Relaxed point defects in K2HgSnS4 (I-42m)

Each is one defect in a periodic cell, named by the atoms that it adds and removes. Nearby atoms may have rearranged, and its site needn't be the most stable one. Unless it was free, the lattice is the bulk crystal's, which may come from another functional.

Au in place of one Hg atom (AuHg5K12S24Sn6, charge +1), loosely relaxed in r2SCAN+rVV10:
48
Lattice="7.696 -7.696 0 3.848 -3.848 10.1731 -3.848 -11.544 3.391" pbc="T T T"
S 5.111 -5.165 1.532
S 2.556 -10.151 1.683
S 1.249 -6.329 1.841
S 6.291 -9.274 2.076
K -0.233 -11.579 3.312
Sn -0.057 -7.678 3.318
K 3.819 -15.402 3.385
Sn 0.014 -15.341 3.389
Hg 3.909 -11.616 3.441
Sn 7.665 -7.758 3.394
K 3.803 -7.628 3.428
Hg 3.833 -3.88 3.44
K 0.131 -3.907 3.5
S 4.564 -18.309 4.68
S 1.214 -9.067 4.85
S -1.289 -14.083 4.99
S 6.368 -14.126 4.966
S 2.562 -12.821 5.248
S 5.222 -10.178 5.238
S 2.553 -5.168 5.301
K 0.074 -11.659 6.743
Hg -0.205 -7.999 6.652
K 3.733 -15.352 6.761
Sn 3.887 -11.475 6.771
K 7.782 -11.44 6.836
K 3.873 -7.696 6.761
S 5.259 -20.436 8.306
S 2.616 -17.895 8.287
S 5.169 -12.82 8.298
S 2.532 -10.166 8.3
S 1.324 -14.043 8.637
S 6.433 -8.941 8.57
S 6.6 -16.439 8.76
S 9.277 -13.52 8.996
Hg 3.755 -11.543 10.131
K 7.719 -19.165 10.177
Hg 3.886 -19.068 10.194
Sn 0.187 -15.5 10.209
K 3.956 -15.282 10.159
K 7.303 -11.38 10.23
K 3.984 -7.694 10.162
Sn 7.892 -15.076 10.326
Au 10.607 -11.927 10.291
S 1.556 -16.886 11.499
S 9.102 -16.61 11.713
S 6.579 -21.936 11.847
S 2.468 -12.829 11.958
S 5.242 -17.873 12.06

Au in place of one Hg atom (AuHg5K12S24Sn6, charge +3), loosely relaxed in r2SCAN+rVV10:
48
Lattice="7.696 -7.696 0 3.848 -3.848 10.1731 -3.848 -11.544 3.391" pbc="T T T"
Au 0.643 -0.706 0.065
S 2.156 -2.184 1.29
S 4.875 -4.932 1.494
S 6.524 -8.906 1.71
S 1.29 -6.37 1.845
K 0.243 -11.422 3.345
K 3.768 -15.382 3.407
Hg 3.906 -11.581 3.413
K 7.676 -11.539 3.381
Sn -0.047 -7.668 3.377
K 3.808 -7.723 3.388
S 1.289 -8.942 4.94
S 6.338 -14.115 4.977
S 5.067 -18.066 5.086
S 2.506 -12.87 5.232
S 5.167 -10.214 5.224
S 2.519 -5.124 5.348
K 3.92 -15.355 6.763
Hg 7.736 -15.322 6.798
K -0.017 -11.499 6.751
Sn 3.819 -11.533 6.756
K 7.669 -11.532 6.801
K 3.796 -7.776 6.768
Sn 3.816 -19.193 6.853
Sn 3.892 -3.909 6.886
Hg 0.309 -15.606 7.008
S 5.157 -20.53 8.325
S 2.491 -17.853 8.314
S 5.157 -12.82 8.303
S 2.503 -10.299 8.356
S 6.361 -16.658 8.597
S 9.046 -14.081 8.635
S 6.341 -8.98 8.565
S 1.258 -14.037 8.767
S 10.704 -10.805 9.019
K 3.942 -15.295 10.143
K 3.74 -7.985 10.131
Sn 7.459 -7.47 10.066
Hg 3.892 -19.251 10.157
K 7.677 -19.188 10.175
Sn 7.688 -15.377 10.172
Hg 3.844 -11.625 10.185
K 7.613 -11.496 10.184
S 1.541 -16.867 11.608
S 8.963 -16.725 11.721
S 6.462 -14.042 11.753
S 5.139 -17.879 11.983
S 2.492 -12.859 12.021

Au in place of one Hg atom (AuHg5K12S24Sn6, charge -1), relaxed in r2SCAN+rVV10:
48
Lattice="7.696 -7.696 0 3.848 -3.848 10.1731 -3.848 -11.544 3.391" pbc="T T T"
S 5.13 -5.203 1.55
S 1.308 -6.353 1.82
S 6.456 -9.044 1.914
Sn 0.008 -7.696 3.348
K 3.884 -15.618 3.442
Sn 0.006 -15.394 3.408
Hg 3.898 -11.689 3.369
K -0.305 -11.565 3.378
K 3.909 -7.705 3.362
K 0.072 -3.858 3.395
S 1.336 -9.043 4.837
S 6.416 -14.099 4.918
S -1.273 -14.114 5.002
S 2.544 -12.892 5.213
S 5.192 -10.251 5.199
S 2.57 -5.174 5.267
S 5.356 -17.793 5.393
Sn 3.996 -19.18 6.718
Sn 3.86 -11.545 6.729
Hg 0.052 -7.799 6.742
K 3.899 -7.722 6.717
Hg 0.083 -15.434 6.843
K 3.876 -15.396 6.804
K 0.05 -11.599 6.786
K 7.766 -11.505 6.778
S 5.198 -20.553 8.332
S 2.606 -17.96 8.295
S 5.154 -12.843 8.282
S 2.555 -10.207 8.272
S 6.416 -16.711 8.646
S 1.365 -14.062 8.649
S 8.978 -14.052 8.555
S 6.383 -8.989 8.628
Hg 3.784 -11.485 10.136
K 3.891 -7.448 10.111
Hg 3.887 -19.183 10.173
K 7.681 -19.242 10.177
Sn 0.135 -15.473 10.221
K 3.924 -15.382 10.16
Sn 7.726 -15.367 10.151
K 7.386 -11.56 10.159
Au 10.531 -11.587 10.183
S 1.504 -16.86 11.516
S 9.091 -16.685 11.644
S 6.49 -21.791 11.691
S 6.424 -14.119 11.759
S 2.54 -12.841 11.954
S 5.222 -17.939 12.074

Au in place of one Hg atom (AuHg5K12S24Sn6, atomic moments summing to 0.7 μB), relaxed in r2SCAN+rVV10:
48
Lattice="7.696 -7.696 0 3.848 -3.848 10.1731 -3.848 -11.544 3.391" pbc="T T T"
S 5.16 -5.207 1.466
S 2.548 -2.567 1.554
S 1.336 -6.368 1.831
S 6.49 -8.991 1.853
K 3.888 -15.507 3.424
Hg 3.864 -11.627 3.403
K -0.147 -11.527 3.431
Sn 0.016 -7.687 3.37
K 3.901 -7.725 3.369
K 0.028 -3.85 3.387
S 6.421 -14.083 4.938
S 1.345 -9.009 4.885
S 2.532 -12.877 5.239
S 5.182 -10.224 5.225
S 2.556 -5.177 5.179
S 5.324 -17.783 5.363
Sn 3.993 -19.133 6.739
Hg 0.082 -15.44 6.726
K 3.89 -15.385 6.797
K 7.714 -11.574 6.757
K 0.046 -11.538 6.791
Sn 3.853 -11.531 6.758
Hg 0.009 -7.791 6.773
K 3.86 -7.688 6.763
S 5.202 -20.561 8.308
S 2.574 -17.952 8.332
S 5.168 -12.853 8.29
S 2.563 -10.226 8.33
S 5.003 -5.063 8.414
S 1.368 -14.066 8.569
S 8.995 -14.078 8.604
S 6.372 -8.998 8.588
S 6.385 -16.706 8.662
Au 11.001 -11.873 10.01
Sn 0.017 -15.369 10.059
K 7.558 -11.556 10.145
Sn 7.689 -7.695 10.143
Hg 3.918 -19.273 10.15
K 3.864 -15.397 10.201
Sn 7.699 -15.376 10.18
Hg 3.867 -11.569 10.165
K 0.045 -11.522 10.174
K 3.855 -7.735 10.16
S 6.459 -21.833 11.728
S 9.037 -16.692 11.7
S 6.411 -14.086 11.763
S 5.171 -17.91 12.017
S 2.545 -12.851 11.992

Au in place of one Hg atom (AuHg5K12S24Sn6, charge +2, atomic moments summing to 0.7 μB), loosely relaxed in r2SCAN+rVV10:
48
Lattice="7.696 -7.696 0 3.848 -3.848 10.1731 -3.848 -11.544 3.391" pbc="T T T"
Au 0.607 -0.725 0.04
S 2.134 -2.191 1.267
S 4.898 -4.927 1.488
S 6.509 -8.896 1.737
S 1.307 -6.346 1.856
K 0.237 -11.428 3.338
K 3.794 -15.361 3.407
Hg 3.914 -11.581 3.417
K 7.661 -11.537 3.382
Sn -0.032 -7.652 3.384
K 3.801 -7.742 3.382
S 1.289 -8.965 4.924
S 6.361 -14.079 4.971
S 5.083 -18.034 5.117
S 2.5 -12.867 5.24
S 5.161 -10.206 5.24
S 2.521 -5.11 5.346
K 3.95 -15.346 6.763
K 7.661 -11.568 6.799
K -0.013 -11.493 6.756
Sn 3.814 -11.533 6.77
K 3.757 -7.77 6.768
Hg 0.041 -7.669 6.804
Sn 3.826 -19.187 6.852
Sn 3.888 -3.887 6.89
Hg 0.313 -15.617 7.006
S 5.156 -20.54 8.325
S 2.488 -17.855 8.315
S 5.16 -12.826 8.301
S 2.488 -10.297 8.353
S 6.355 -16.708 8.616
S 9.024 -14.072 8.643
S 6.339 -8.989 8.563
S 1.269 -14.036 8.754
S 10.703 -10.764 9.005
K 3.948 -15.282 10.143
K 3.724 -7.991 10.126
Sn 7.457 -7.478 10.065
Hg 3.889 -19.258 10.153
K 7.694 -19.202 10.184
Sn 7.677 -15.383 10.161
Hg 3.855 -11.622 10.196
K 7.627 -11.504 10.181
S 1.541 -16.856 11.581
S 8.958 -16.727 11.711
S 6.458 -14.039 11.746
S 5.139 -17.888 11.981
S 2.51 -12.857 12.037
